Relaxed structures: Pm-3m FeCo(110) on Fm-3m ScSb(100)

6 cells of FeCo(110) on 4 of ScSb(100), with [001] along [001]; the film is strained by +3.8% and −2.1% in the plane and −0.9% along its normal. The learned potential PET-MAD placed the film on the substrate, for up to three pairs of terminations. DFT then relaxed up to 6 Å on each side of the interface, with the rest of the substrate held and the rest of the film rigid, and the same atoms of each slab alone.

The interface (36 Co, 36 Fe, 16 Sb and 16 Sc atoms), relaxed in r2SCAN+rVV10:
104
Lattice="4.152 4.152 0 -8.3039 8.3039 0 0 0 34.56" pbc="T T F"
Sb 0 0.005 6.691
Sb -4.152 4.157 6.691
Sb 0 4.157 6.691
Sb -4.152 8.309 6.691
Sc -2.079 2.085 6.989
Sc 2.073 2.085 6.989
Sc -6.231 6.237 6.989
Sc -2.079 6.237 6.989
Sc 0.001 0.003 9.726
Sc -4.151 4.155 9.726
Sc 0.001 4.155 9.726
Sc -4.151 8.307 9.726
Sb -2.076 2.079 9.817
Sb 2.076 2.079 9.817
Sb -6.228 6.231 9.817
Sb -2.076 6.231 9.817
Sb -0.002 0.004 12.667
Sc -2.076 2.079 12.72
Sb 0.008 4.146 12.674
Sb -4.157 4.16 12.674
Sc -6.233 6.235 12.732
Sc -2.072 6.227 12.72
Sb -4.148 8.301 12.666
Sc -6.221 10.374 12.732
Sc 0.108 4.048 15.586
Sc -4.249 4.255 15.586
Sc 4.048 4.254 15.558
Sc -4.043 8.194 15.556
Sb -2.183 2.186 15.656
Sb -1.959 6.116 15.656
Sb -6.147 10.297 15.756
Sb -2.153 10.455 15.754
Fe -2.071 4.143 17.868
Fe 0.004 6.22 17.868
Fe 0.699 1.409 17.989
Fe 2.738 3.449 17.989
Fe -4.841 6.875 17.988
Fe -2.727 8.988 17.988
Co -5.164 9.31 18.04
Co -3.131 11.43 18.041
Co 2.459 5.839 18.084
Co -2.451 6.597 18.086
Co 0.343 3.804 18.152
Co -0.334 8.633 18.154
Co 1.738 2.409 20.004
Fe -0.698 2.755 19.996
Co 3.815 4.483 19.985
Fe 1.391 4.845 19.996
Co -1.038 5.184 19.959
Fe -3.444 5.529 19.997
Co 1.047 7.251 19.959
Fe -1.382 7.591 19.997
Co -3.806 7.952 19.985
Fe -6.223 8.294 19.964
Co -1.728 10.027 20.004
Fe -4.147 10.37 19.964
Fe 0.698 1.371 21.963
Fe 2.775 3.449 21.963
Co 0.35 3.797 21.975
Fe -2.071 4.142 21.953
Co 2.426 5.872 21.971
Fe 0.005 6.218 21.953
Co -2.417 6.563 21.971
Fe -4.84 6.912 21.963
Co -0.341 8.639 21.975
Fe -2.766 8.986 21.963
Co -5.185 9.332 21.965
Co -3.11 11.408 21.965
Co 1.735 2.412 23.944
Fe -0.687 2.758 23.944
Co 3.811 4.488 23.944
Fe 1.389 4.834 23.944
Co -1.033 5.18 23.944
Fe -3.455 5.526 23.944
Co 1.043 7.256 23.944
Fe -1.379 7.602 23.944
Co -3.801 7.948 23.944
Fe -6.223 8.294 23.944
Co -1.725 10.024 23.944
Fe -4.147 10.37 23.944
Fe 0.697 1.374 25.926
Fe 2.773 3.45 25.926
Co 0.351 3.796 25.926
Fe -2.071 4.142 25.926
Co 2.427 5.872 25.926
Fe 0.005 6.218 25.926
Co -2.417 6.564 25.926
Fe -4.839 6.91 25.926
Co -0.341 8.64 25.926
Fe -2.763 8.986 25.926
Co -5.185 9.332 25.926
Co -3.109 11.408 25.926
Co 1.735 2.412 27.907
Fe -0.687 2.758 27.907
Co 3.811 4.488 27.907
Fe 1.389 4.834 27.907
Co -1.033 5.18 27.907
Fe -3.455 5.526 27.907
Co 1.043 7.256 27.907
Fe -1.379 7.602 27.907
Co -3.801 7.948 27.907
Fe -6.223 8.294 27.907
Co -1.725 10.024 27.907
Fe -4.147 10.37 27.907

The strained slab of Pm-3m FeCo(110) alone (36 Co and 36 Fe atoms), relaxed in r2SCAN+rVV10:
72
Lattice="4.152 4.152 0 -8.3039 8.3039 0 0 0 23.04" pbc="T T F"
Fe 0.698 1.371 6.567
Fe 2.773 3.446 6.567
Fe -2.07 4.138 6.567
Fe 0.006 6.215 6.567
Fe -4.838 6.907 6.567
Fe -2.762 8.982 6.567
Co 0.352 3.792 6.659
Co 2.428 5.869 6.659
Co -2.416 6.561 6.659
Co -0.34 8.636 6.659
Co -5.184 9.329 6.66
Co -3.108 11.404 6.659
Fe -0.686 2.755 8.537
Fe 1.389 4.83 8.537
Fe -3.454 5.522 8.537
Fe -1.378 7.598 8.537
Fe -6.222 8.29 8.537
Fe -4.146 10.367 8.537
Co 1.736 2.409 8.56
Co 3.812 4.484 8.56
Co -1.032 5.176 8.56
Co 1.044 7.253 8.56
Co -3.8 7.944 8.56
Co -1.724 10.021 8.56
Fe 0.698 1.371 10.531
Fe 2.773 3.446 10.531
Co 0.352 3.792 10.536
Fe -2.07 4.138 10.531
Co 2.428 5.869 10.536
Fe 0.006 6.215 10.531
Co -2.416 6.561 10.536
Fe -4.838 6.907 10.531
Co -0.34 8.636 10.536
Fe -2.762 8.982 10.531
Co -5.184 9.329 10.536
Co -3.108 11.404 10.536
Co 1.736 2.409 12.511
Fe -0.686 2.755 12.511
Co 3.812 4.484 12.511
Fe 1.389 4.83 12.511
Co -1.032 5.176 12.511
Fe -3.454 5.522 12.511
Co 1.044 7.253 12.511
Fe -1.378 7.598 12.511
Co -3.8 7.944 12.511
Fe -6.222 8.29 12.511
Co -1.724 10.021 12.511
Fe -4.146 10.367 12.511
Fe 0.698 1.371 14.491
Fe 2.773 3.446 14.491
Co 0.352 3.792 14.491
Fe -2.07 4.138 14.491
Co 2.428 5.869 14.491
Fe 0.006 6.215 14.491
Co -2.416 6.561 14.491
Fe -4.838 6.907 14.491
Co -0.34 8.636 14.491
Fe -2.762 8.982 14.491
Co -5.184 9.329 14.491
Co -3.108 11.404 14.491
Co 1.736 2.409 16.473
Fe -0.686 2.755 16.473
Co 3.812 4.484 16.473
Fe 1.389 4.83 16.473
Co -1.032 5.176 16.473
Fe -3.454 5.522 16.473
Co 1.044 7.253 16.473
Fe -1.378 7.598 16.473
Co -3.8 7.944 16.473
Fe -6.222 8.29 16.473
Co -1.724 10.021 16.473
Fe -4.146 10.367 16.473
